Relaxed structures from a DFT study of one HCl molecule in amorphous Si4O5N2

They can include metastable forms, forms that only their symmetry keeps from distorting, and reference structures, such as a clean host or a free molecule. Many lattices were held, and may come from another functional. Learned potentials proposed many of the starting structures, and made any amorphous part.

A cell of the film with one added HCl (1 Cl, 1 H, 20 N, 50 O and 40 Si atoms), relaxed in r2SCAN+rVV10:
112
Lattice="11.6342 0.0814 0.1284 0.0726 10.8882 0.2181 0.1301 0.2292 11.4062" pbc="T T T"
O 5.111 1.781 0.302
N 9.238 4.674 0.317
Si 1.429 6.417 0.346
N 11.349 3.047 0.433
O 6.671 4.821 0.548
O 7.716 2.395 0.565
N 0.65 7.953 0.628
Si 6.647 1.192 0.696
N 9.626 7.362 0.663
H 3.913 2.466 1.125
O 4.335 5.245 1.348
Si 9.112 8.862 1.345
Si 9.486 5.831 1.529
Cl 2.745 2.744 1.674
N 1.842 5.87 1.938
O 6.962 0.487 2.122
Si 10.849 3.309 2.105
Si 0.194 8.64 2.139
O 10.383 9.489 2.141
O 7.802 8.6 2.243
N 10.866 5.054 2.322
Si 3.463 6.117 2.372
O 4.028 7.699 2.368
O 1.259 9.833 2.484
O 8.249 6.009 2.557
O 9.357 2.986 2.758
O 0.206 2.271 2.864
Si 0.495 5.783 3.02
Si 7.755 7.367 3.295
O 5.423 2.054 3.394
O 3.128 0.32 3.524
N 11.529 7.45 3.458
Si 6.716 1.005 3.661
O 6.268 7.247 3.839
Si 4.664 7.465 3.899
Si 1.807 10.399 3.892
O 3.863 6.003 3.956
Si 4.389 1.078 4.224
O 8.065 1.547 4.388
Si 8.981 2.937 4.357
O 0.827 4.989 4.407
O 8.874 7.711 4.392
Si 0.233 1.975 4.485
N 0.484 0.271 4.712
Si 10.414 7.485 4.803
O 4.363 8.697 4.883
O 1.79 9.074 4.853
N 5.775 10.905 4.868
O 7.908 4.025 4.966
O 1.569 2.682 5.08
N 10.548 3.106 5.196
O 3.911 1.754 5.586
O 10.734 8.865 5.585
Si 11.368 4.646 5.718
O 10.51 6.067 5.666
Si 0.488 9.563 5.725
O 3.64 4.308 5.848
Si 5.23 9.66 5.867
Si 2.878 2.895 5.983
O 5.111 6.601 6.139
O 7.632 6.351 6.178
Si 7.571 4.744 6.392
O 6.457 8.815 6.528
Si 4.573 5.214 6.787
Si 6.462 7.233 6.827
O 0.439 4.287 7.073
O 4.229 10.212 7.072
O 0.865 9.019 7.193
N 6.067 4.417 7.296
O 8.868 4.427 7.284
O 2.486 2.722 7.534
O 3.647 5.799 7.983
O 9.598 2.252 8.325
Si 1.317 3.554 8.283
O 6.494 6.971 8.427
O 11.291 10.976 8.436
Si 3.75 10.077 8.626
Si 9.134 3.748 8.698
Si 0.543 9.566 8.662
Si 10.046 0.867 9.002
O 5.571 2.397 9.017
Si 6.069 3.947 8.994
O 8.789 10.866 9.128
O 0.636 2.446 9.238
N 2.09 9.935 9.234
N 4.555 8.724 9.275
O 10.422 4.422 9.418
O 2.024 4.517 9.399
Si 3.354 5.449 9.534
N 3.893 0.468 9.633
N 7.7 3.985 9.628
Si 6.065 7.996 9.606
O 11.25 8.646 9.728
O 7.362 8.903 9.779
N 4.909 4.819 10.04
Si 5.248 1.305 10.165
Si 7.91 10.292 10.335
O 10.571 1.08 10.534
N 2.887 6.747 10.644
N 6.652 0.441 10.686
Si 0.292 1.856 10.72
Si 2.618 10.666 10.712
Si 3.949 8.133 10.797
N 0.178 6.028 10.881
Si 10.885 4.677 10.952
N 5.498 7.356 11.1
Si 11.166 7.734 11.088
O 1.474 0.796 11.17
Si 7.936 4.114 11.336
Si 5.418 5.683 11.475
O 3.27 9.411 11.591
O 8.9 10.107 11.582

A cell of the film with one added HCl (1 Cl, 1 H, 20 N, 50 O and 40 Si atoms), relaxed in r2SCAN+rVV10:
112
Lattice="11.6342 0.0814 0.1284 0.0726 10.8882 0.2181 0.1301 0.2292 11.4062" pbc="T T T"
O 4.971 1.756 0.309
N 11.567 3.082 0.428
N 9.386 4.562 0.377
O 6.901 5.147 0.431
Si 1.528 6.38 0.356
H 10.055 0.467 0.639
N 9.683 7.274 0.556
N 0.738 7.903 0.641
Si 6.52 1.31 0.765
O 7.477 2.613 0.76
O 4.495 5.209 1.345
Si 9.15 8.737 1.273
Si 9.613 5.793 1.525
Cl 9.866 0.941 1.836
N 1.991 5.818 1.935
O 6.876 0.54 2.147
Si 10.968 3.341 2.108
Si 0.292 8.59 2.148
O 10.417 9.25 2.133
O 7.845 8.513 2.183
N 11.045 5.105 2.263
O 4.172 7.678 2.336
Si 3.612 6.096 2.356
O 1.262 9.875 2.461
O 8.404 5.977 2.584
O 0.396 2.439 2.925
O 9.481 3.27 2.888
Si 0.645 5.777 3.032
Si 7.875 7.332 3.298
O 3.149 0.468 3.433
O 5.446 2.164 3.456
N 11.718 7.443 3.508
Si 6.747 1.109 3.679
Si 1.852 10.491 3.84
O 3.99 6.005 3.948
O 6.394 7.209 3.866
Si 4.793 7.464 3.876
Si 4.425 1.128 4.222
O 8.121 1.66 4.356
Si 9.068 3.046 4.432
O 0.937 4.996 4.433
O 9.013 7.72 4.361
Si 0.331 2.055 4.526
N 0.549 0.34 4.692
Si 10.551 7.508 4.806
O 4.478 8.714 4.828
O 1.913 9.184 4.822
N 5.819 10.965 4.859
O 7.988 4.106 5.049
O 1.653 2.732 5.179
N 10.643 3.149 5.28
O 3.944 1.724 5.62
O 10.852 8.913 5.553
O 10.633 6.111 5.702
Si 0.599 9.623 5.705
O 3.811 4.308 5.837
Si 11.488 4.689 5.762
Si 5.296 9.695 5.836
Si 2.997 2.929 6.025
O 7.743 6.439 6.229
O 5.203 6.645 6.177
Si 7.68 4.835 6.464
O 6.53 8.878 6.519
Si 4.688 5.241 6.808
Si 6.548 7.304 6.852
O 4.264 10.208 7.028
O 0.58 4.363 7.115
O 0.986 9.042 7.162
N 6.187 4.48 7.344
O 8.976 4.514 7.351
O 2.653 2.804 7.585
O 3.717 5.775 7.99
O 9.729 2.292 8.306
Si 1.454 3.609 8.306
O 11.337 10.954 8.368
O 6.591 7.052 8.454
Si 0.621 9.572 8.632
Si 3.798 10.09 8.582
Si 9.239 3.769 8.73
Si 10.155 0.896 8.96
O 5.603 2.463 9.03
Si 6.175 3.983 9.027
O 0.748 2.459 9.194
N 4.549 8.708 9.225
N 2.141 9.999 9.22
O 8.864 10.957 9.168
O 10.532 4.428 9.44
O 2.155 4.506 9.476
N 3.999 0.461 9.577
Si 3.473 5.461 9.56
Si 6.093 8.083 9.599
N 7.807 3.951 9.672
O 11.358 8.644 9.715
O 7.311 9.091 9.729
N 5.047 4.889 10.059
Si 5.284 1.358 10.172
Si 7.951 10.404 10.361
O 10.762 1.074 10.483
N 6.75 0.597 10.727
Si 0.468 1.909 10.697
N 2.982 6.749 10.661
Si 2.725 10.711 10.684
N 0.301 6.016 10.842
Si 3.986 8.168 10.779
Si 11.021 4.666 10.963
N 5.547 7.467 11.109
Si 11.27 7.702 11.06
O 1.654 0.884 11.187
Si 8.001 4.191 11.375
Si 5.543 5.794 11.467
O 3.321 9.446 11.578
O 8.976 10.049 11.551

A cell of the film with one added HCl (1 Cl, 1 H, 20 N, 50 O and 40 Si atoms), relaxed in r2SCAN+rVV10:
112
Lattice="11.4349 -0.0912 0.0639 -0.0918 11.4043 0.1485 0.0654 0.1486 11.1513" pbc="T T T"
O 7.43 5.517 0.286
Si 4.661 2.619 0.378
Si 1.976 7.77 0.411
Si 1.479 10.509 0.422
O 6.222 3.076 0.584
O 0.444 7.319 0.595
Si 7.669 2.355 0.749
N 3.496 3.811 0.907
O 9.164 7.463 0.859
N 2.961 6.52 1.035
N 7.189 0.733 1.098
O 11.003 2.239 1.135
N 2.446 9.296 1.111
O 7.668 9.544 1.21
N 9.734 11.202 1.188
N 4.303 1.185 1.279
O 10.204 5.152 1.268
N 5.602 7.321 1.32
O 0.953 0.03 1.429
Si 10.535 6.754 1.371
Si 5.682 0.288 1.793
Si 11.032 0.757 1.824
Si 8.189 10.945 1.842
Si 6.461 8.713 1.912
O 8.455 3.077 1.974
N 5.271 9.981 1.973
Si 4.176 6.841 2.217
Si 9.258 4.41 2.37
Si 3.625 9.63 2.382
Si 3.275 4.064 2.638
Si 3.389 1.219 2.768
O 8.113 5.461 2.861
O 1.832 1.567 3.047
O 1.698 4.381 3.002
O 10.845 7.107 2.951
N 4.308 5.384 3.147
O 3.74 8.153 3.111
O 7.298 8.124 3.211
O 3.215 10.974 3.243
O 5.746 0.766 3.388
O 10.837 0.894 3.429
O 3.864 2.718 3.361
O 10.363 4.039 3.497
O 7.976 11.047 3.517
Si 7.75 6.704 3.827
Si 0.431 4.247 4.029
Si 0.728 1.435 4.201
Si 7.035 0.506 4.363
Si 10.772 6.872 4.533
Si 5.2 5.251 4.615
O 7.724 1.957 4.732
O 6.434 6.307 4.706
O 0.611 2.885 4.903
O 5.871 3.8 4.881
N 9.098 6.697 4.902
N 0.333 5.613 5.054
O 1.142 0.344 5.291
O -0.02 8.18 5.333
Si 7.13 3.152 5.668
O 4.189 5.596 5.832
N 6.255 11.311 6.011
O 8.124 4.383 6.064
Si 8.69 5.865 6.32
Si 0.425 5.575 6.751
Si 0.419 8.366 6.894
O 1.416 9.622 6.938
Si 0.831 11.123 6.885
O 6.604 2.429 7.028
Si 5.8 1.024 7.171
O 10.216 5.755 7.159
H 10.166 1.182 7.276
O 8.29 10.03 7.289
Si 6.691 10.21 7.306
O 10.661 11.007 7.281
Cl 9.725 2.398 7.436
Si 4.442 5.615 7.43
O 4.279 1.522 7.538
N 1.097 6.935 7.531
N 8.209 6.947 7.508
O 0.957 4.325 7.581
O 6.097 8.718 7.567
O 5.94 6.008 7.815
O 1.606 0.551 7.881
N 10.468 8.475 7.933
O 4.051 4.143 7.954
O 3.62 6.833 8.08
Si 9.676 9.962 8.069
Si 6.752 7.356 8.248
Si 9.707 6.983 8.348
O 6.16 11.303 8.433
Si 3.822 2.685 8.602
Si 2.213 6.851 8.851
N 2.197 2.646 9.199
Si 1.268 4.063 9.181
Si 1.441 1.135 9.37
O 9.398 10.39 9.621
N 2.164 5.39 9.816
N 9.804 6.343 9.811
O 4.717 2.513 9.932
N 7.038 7.501 9.938
O 2.216 8.063 9.925
N 11.232 1.05 10.016
O 11.299 3.729 10.011
O 2.368 0.193 10.33
O 4.864 5.719 10.515
O 8.904 2.531 10.72
Si 10.547 2.493 10.721
Si 8.531 6.775 10.736
Si 10.412 10.971 10.74
O 0.234 10.022 10.806
Si 3.351 5.376 11.098
Si 6.146 6.549 11.083

A cell of the film with one added HCl (1 Cl, 1 H, 20 N, 50 O and 40 Si atoms), relaxed in r2SCAN+rVV10:
112
Lattice="11.4349 -0.0912 0.0639 -0.0918 11.4043 0.1485 0.0654 0.1486 11.1513" pbc="T T T"
O 7.42 5.525 0.283
Si 4.643 2.608 0.392
Si 1.952 7.76 0.431
Si 1.436 10.503 0.475
O 6.204 3.078 0.583
O 0.422 7.31 0.606
Si 7.648 2.349 0.738
N 3.484 3.806 0.914
O 9.141 7.468 0.864
N 2.948 6.512 1.043
N 7.152 0.724 1.071
O 10.998 2.209 1.136
N 2.403 9.281 1.155
O 7.624 9.535 1.194
N 9.697 11.209 1.156
N 4.282 1.185 1.303
O 10.171 5.148 1.257
N 5.589 7.317 1.337
Si 10.507 6.75 1.368
O 0.785 11.35 1.668
Si 5.66 0.289 1.818
Si 10.985 0.734 1.849
Si 8.158 10.939 1.803
Si 6.436 8.711 1.935
O 8.439 3.065 1.965
N 5.257 9.982 2.067
Si 4.163 6.833 2.228
Si 9.232 4.406 2.363
Si 3.599 9.626 2.418
Si 3.258 4.061 2.647
Si 3.34 1.223 2.771
O 8.088 5.449 2.872
O 10.819 7.097 2.947
O 1.78 1.586 3.023
O 1.681 4.384 3
O 3.717 8.138 3.13
N 4.303 5.372 3.16
O 7.298 8.122 3.22
O 3.183 10.985 3.264
O 5.776 0.821 3.389
O 3.827 2.711 3.385
O 10.798 0.89 3.456
O 10.345 4.041 3.485
O 7.986 11.056 3.483
Si 7.743 6.699 3.837
Si 0.411 4.251 4.021
Si 0.703 1.439 4.209
Si 7.072 0.532 4.332
Si 10.763 6.872 4.529
Si 5.201 5.24 4.626
O 7.786 1.967 4.726
O 6.429 6.304 4.721
O 0.57 2.893 4.905
O 5.91 3.801 4.901
N 9.094 6.689 4.906
N 0.324 5.613 5.047
O 1.195 0.402 5.318
O -0.02 8.178 5.318
Si 7.187 3.162 5.66
O 4.186 5.567 5.845
N 6.292 11.33 5.978
O 8.221 4.344 6.092
Si 8.719 5.862 6.336
Si 0.436 5.586 6.741
Si 0.443 8.377 6.872
O 1.44 9.629 6.878
Si 0.862 11.14 6.899
O 6.711 2.423 7.032
Si 5.871 1.04 7.143
O 10.239 5.778 7.168
O 8.371 10.032 7.182
Si 6.783 10.207 7.219
O 10.708 11.062 7.288
Si 4.452 5.61 7.443
O 4.358 1.515 7.545
N 1.124 6.94 7.51
N 8.23 6.95 7.514
O 6.164 8.739 7.513
O 0.925 4.316 7.572
O 5.952 6.027 7.791
N 10.504 8.497 7.924
O 1.686 0.456 7.95
O 4.092 4.13 7.974
Si 9.728 10.005 8.025
O 3.63 6.821 8.103
Si 6.769 7.369 8.238
Si 9.73 7.017 8.352
O 6.319 11.324 8.386
Si 3.836 2.668 8.604
Si 2.21 6.847 8.854
N 2.194 2.636 9.158
Si 1.263 4.053 9.17
Si 1.434 1.128 9.389
H 5.451 10.561 9.524
O 9.383 10.394 9.581
N 2.16 5.375 9.809
N 9.815 6.374 9.816
N 7.04 7.498 9.928
O 2.167 8.04 9.942
N 11.2 1.061 9.974
O 4.698 2.472 9.95
O 11.289 3.713 9.997
Cl 4.568 9.754 10.061
O 2.311 0.28 10.464
O 4.856 5.722 10.521
O 8.891 2.532 10.711
Si 10.538 2.484 10.725
Si 8.523 6.782 10.729
Si 10.389 10.979 10.707
O 0.217 10.038 10.796
Si 3.343 5.372 11.1
Si 6.135 6.564 11.082

A cell of the film with one added HCl (1 Cl, 1 H, 20 N, 50 O and 40 Si atoms), relaxed in r2SCAN+rVV10:
112
Lattice="11.4349 -0.0912 0.0639 -0.0918 11.4043 0.1485 0.0654 0.1486 11.1513" pbc="T T T"
O 7.448 5.497 0.299
Si 4.665 2.616 0.391
Si 1.981 7.773 0.409
Si 1.466 10.515 0.365
O 6.223 3.08 0.597
O 0.45 7.331 0.606
Si 7.671 2.356 0.747
N 3.496 3.807 0.917
O 9.166 7.462 0.871
N 2.966 6.516 1.026
N 7.195 0.735 1.107
O 11.007 2.266 1.089
N 2.44 9.316 1.073
O 7.68 9.541 1.23
N 9.734 11.221 1.168
N 4.309 1.183 1.287
O 10.218 5.164 1.278
N 5.616 7.309 1.324
O 0.973 0.083 1.355
Si 10.542 6.766 1.385
Si 5.69 0.287 1.807
Si 11.04 0.783 1.777
Si 8.2 10.949 1.847
Si 6.466 8.708 1.922
O 8.473 3.079 1.961
N 5.275 9.98 1.966
Si 4.184 6.829 2.206
Si 3.618 9.641 2.342
Si 9.265 4.415 2.37
Si 3.28 4.059 2.651
Si 3.375 1.216 2.763
O 8.117 5.458 2.871
O 1.822 1.574 3.048
O 1.705 4.375 3.022
O 10.847 7.126 2.964
O 3.714 8.155 3.045
N 4.321 5.38 3.157
O 7.289 8.113 3.228
O 3.201 10.974 3.213
O 5.765 0.756 3.401
O 10.822 0.92 3.375
O 3.866 2.709 3.37
O 10.367 4.045 3.499
O 7.992 11.038 3.522
Si 7.756 6.697 3.846
Si 0.432 4.246 4.041
Si 0.699 1.428 4.182
Si 7.053 0.492 4.375
Si 10.781 6.885 4.547
Si 5.217 5.23 4.629
O 7.762 1.936 4.75
O 6.453 6.283 4.738
O 0.581 2.871 4.909
O 5.916 3.786 4.899
N 9.108 6.682 4.916
N 0.344 5.621 5.058
O 1.068 0.296 5.239
O -0.016 8.191 5.355
Si 7.172 3.133 5.683
Cl 3.832 8.833 5.66
O 4.196 5.532 5.848
N 6.272 11.315 6.029
O 8.219 4.316 6.097
Si 8.715 5.837 6.334
Si 0.441 5.597 6.752
Si 0.4 8.395 6.923
H 3.911 8.935 6.934
Si 0.734 11.176 6.874
O 1.337 9.686 7.035
O 6.678 2.408 7.057
Si 5.824 1.025 7.185
O 10.236 5.762 7.173
O 8.273 9.987 7.272
Si 6.689 10.201 7.321
O 10.59 11.068 7.293
Si 4.446 5.595 7.444
O 4.307 1.538 7.543
N 8.209 6.917 7.515
N 1.1 6.958 7.541
O 0.968 4.329 7.564
O 6.098 8.715 7.639
O 1.558 0.684 7.783
O 5.941 5.999 7.823
N 10.441 8.489 7.945
O 4.057 4.138 7.995
O 3.622 6.813 8.099
Si 9.655 9.991 8.061
Si 6.764 7.336 8.268
Si 9.705 6.992 8.359
O 6.159 11.295 8.448
Si 3.826 2.675 8.624
Si 2.206 6.846 8.859
N 2.199 2.654 9.225
Si 1.267 4.065 9.17
Si 1.409 1.15 9.314
O 9.351 10.395 9.62
N 2.152 5.387 9.824
N 9.816 6.346 9.819
O 4.723 2.493 9.949
O 11.261 3.726 9.934
O 2.219 8.065 9.922
N 11.199 1.06 9.967
N 7.052 7.479 9.954
O 2.335 0.156 10.223
O 4.873 5.701 10.526
O 8.886 2.536 10.694
Si 10.53 2.5 10.685
Si 8.544 6.764 10.749
Si 10.384 10.98 10.714
O 0.201 10.026 10.788
Si 3.352 5.366 11.099
Si 6.16 6.526 11.095

A cell of the film with one added HCl (1 Cl, 1 H, 20 N, 50 O and 40 Si atoms), relaxed in r2SCAN+rVV10:
112
Lattice="11.4349 -0.0912 0.0639 -0.0918 11.4043 0.1485 0.0654 0.1486 11.1513" pbc="T T T"
O 7.509 5.507 0.278
Si 4.727 2.627 0.372
Si 2.043 7.782 0.401
Si 1.532 10.525 0.361
O 6.286 3.089 0.581
O 0.512 7.337 0.6
Si 7.733 2.365 0.732
N 3.558 3.816 0.899
O 9.223 7.473 0.853
N 3.03 6.526 1.014
N 7.257 0.744 1.092
O 11.071 2.284 1.071
N 2.501 9.322 1.077
O 7.745 9.552 1.219
N 9.798 11.235 1.161
O 1.039 0.104 1.343
N 4.372 1.193 1.27
O 10.274 5.176 1.266
N 5.684 7.317 1.305
Si 10.598 6.779 1.371
Si 5.751 0.296 1.792
Si 11.104 0.802 1.762
Si 8.264 10.961 1.836
O 8.535 3.087 1.947
Si 6.531 8.718 1.904
N 5.338 9.987 1.961
Si 4.253 6.835 2.188
Si 3.682 9.643 2.347
Si 9.323 4.425 2.357
Si 3.343 4.068 2.631
Si 3.438 1.227 2.748
O 8.168 5.463 2.858
O 1.887 1.585 3.043
O 1.769 4.386 3.004
O 10.896 7.143 2.951
O 3.801 8.154 3.049
N 4.388 5.384 3.139
O 7.347 8.124 3.22
O 3.264 10.987 3.199
O 5.826 0.765 3.387
O 10.881 0.946 3.358
O 3.932 2.719 3.352
O 10.428 4.062 3.487
O 8.056 11.049 3.51
Si 7.817 6.704 3.832
Si 0.495 4.263 4.024
Si 0.757 1.447 4.17
Si 7.115 0.501 4.362
Si 10.839 6.896 4.533
Si 5.272 5.241 4.617
O 7.814 1.949 4.736
O 6.501 6.307 4.72
O 0.643 2.891 4.895
O 5.965 3.803 4.916
N 9.167 6.68 4.903
N 0.412 5.638 5.04
O 1.106 0.313 5.23
O 0.033 8.203 5.344
H 4.8 8.556 5.376
Si 7.226 3.135 5.684
O 4.253 5.59 5.827
Cl 3.753 9.13 5.839
N 6.338 11.311 6.009
O 8.281 4.313 6.089
Si 8.787 5.83 6.324
Si 0.516 5.613 6.735
Si 0.451 8.408 6.912
Si 0.771 11.2 6.866
O 6.735 2.394 7.05
O 1.373 9.71 7.013
Si 5.874 1.011 7.17
O 10.31 5.767 7.159
O 8.323 9.994 7.279
Si 6.734 10.187 7.302
O 10.63 11.086 7.295
Si 4.505 5.602 7.428
O 4.36 1.535 7.528
O 1.044 4.345 7.546
N 8.277 6.904 7.504
N 1.167 6.978 7.525
O 6.172 8.683 7.564
O 1.607 0.703 7.771
O 6.008 5.981 7.804
O 4.112 4.134 7.948
N 10.495 8.498 7.936
O 3.693 6.812 8.097
Si 9.705 9.999 8.062
Si 6.826 7.325 8.241
Si 9.77 6.994 8.347
O 6.194 11.273 8.429
Si 3.886 2.68 8.603
Si 2.276 6.867 8.844
N 2.262 2.664 9.214
Si 1.333 4.077 9.154
Si 1.472 1.16 9.306
O 9.412 10.398 9.623
N 2.214 5.401 9.809
N 9.883 6.352 9.808
O 4.787 2.512 9.928
O 11.322 3.734 9.909
N 7.111 7.485 9.928
O 2.278 8.078 9.916
N 11.262 1.067 9.959
O 2.396 0.162 10.211
O 4.935 5.708 10.511
O 8.948 2.547 10.679
Si 10.592 2.512 10.668
Si 8.605 6.773 10.729
Si 10.45 10.988 10.709
O 0.265 10.034 10.789
Si 3.413 5.377 11.082
Si 6.222 6.535 11.073

A cell of the film with one added HCl (1 Cl, 1 H, 20 N, 50 O and 40 Si atoms), relaxed in r2SCAN+rVV10:
112
Lattice="11.4349 -0.0912 0.0639 -0.0918 11.4043 0.1485 0.0654 0.1486 11.1513" pbc="T T T"
O 7.39 5.509 0.315
Si 4.612 2.623 0.41
Si 1.402 10.509 0.411
Si 1.929 7.765 0.459
O 6.169 3.09 0.626
O 0.396 7.314 0.614
Si 7.616 2.361 0.741
N 3.456 3.808 0.957
O 9.13 7.415 0.955
N 7.109 0.734 1.069
O 10.972 2.288 1.066
N 2.917 6.515 1.086
N 2.372 9.309 1.142
N 9.65 11.298 1.118
O 10.157 5.085 1.243
O 7.631 9.533 1.238
N 4.24 1.177 1.288
O 0.895 0.088 1.382
Si 10.517 6.679 1.4
N 5.562 7.31 1.356
Si 5.618 0.279 1.79
Si 10.974 0.816 1.771
Si 8.129 10.971 1.783
Si 6.424 8.699 1.95
O 8.425 3.033 1.98
N 5.226 9.97 1.995
Si 4.14 6.831 2.26
Si 9.241 4.362 2.381
Si 3.57 9.627 2.402
Si 3.247 4.052 2.691
Si 3.347 1.212 2.792
O 8.106 5.422 2.893
O 10.919 6.867 2.984
O 1.793 1.564 3.054
O 1.676 4.353 3.063
O 3.693 8.153 3.136
N 4.287 5.374 3.198
O 7.262 8.095 3.244
O 3.175 10.969 3.268
O 5.686 0.777 3.384
O 10.768 1.023 3.365
O 3.841 2.699 3.4
O 10.348 3.989 3.504
O 7.9 11.1 3.501
Cl 10.277 9.562 3.678
Si 7.749 6.673 3.855
H 9.203 10.276 3.943
Si 0.401 4.194 4.077
Si 0.668 1.411 4.185
Si 6.947 0.534 4.384
Si 10.78 6.787 4.576
Si 5.175 5.252 4.673
O 6.442 6.269 4.749
O 7.667 1.962 4.766
N 9.095 6.655 4.938
O 0.569 2.83 4.951
O 5.824 3.799 5.012
N 0.298 5.525 5.123
O 1.048 0.268 5.227
O 0.067 8.024 5.404
Si 7.109 3.143 5.744
O 4.16 5.64 5.873
N 6.194 11.306 6.025
O 8.171 4.313 6.141
Si 8.686 5.831 6.365
Si 0.405 5.562 6.807
Si 0.736 11.132 6.861
Si 0.408 8.347 6.952
O 1.356 9.639 6.978
O 6.659 2.376 7.108
Si 5.782 1.006 7.216
O 10.198 5.745 7.222
O 8.238 9.996 7.244
Si 6.644 10.176 7.305
O 10.587 11.039 7.27
Si 4.407 5.616 7.474
N 8.176 6.918 7.541
O 4.273 1.531 7.572
O 0.946 4.294 7.6
N 1.066 6.916 7.616
O 6.056 8.686 7.581
O 1.549 0.618 7.803
O 5.911 5.98 7.864
N 10.421 8.483 7.927
O 4.007 4.137 7.969
Si 9.628 9.982 8.033
O 3.595 6.827 8.146
Si 6.723 7.335 8.282
Si 9.675 6.999 8.381
O 6.13 11.259 8.45
Si 3.788 2.684 8.634
Si 2.186 6.837 8.914
N 2.165 2.633 9.237
Si 1.238 4.05 9.203
Si 1.379 1.126 9.32
O 9.32 10.394 9.591
N 11.158 1.068 9.945
O 11.215 3.736 9.934
N 2.125 5.371 9.867
N 9.777 6.395 9.859
O 4.685 2.528 9.963
N 7 7.499 9.975
O 2.192 8.057 9.978
O 2.28 0.142 10.266
O 4.819 5.712 10.559
Si 10.479 2.508 10.671
O 8.831 2.555 10.688
Si 10.337 10.997 10.694
Si 8.498 6.781 10.791
O 0.137 10.03 10.82
Si 3.309 5.369 11.149
Si 6.106 6.541 11.115
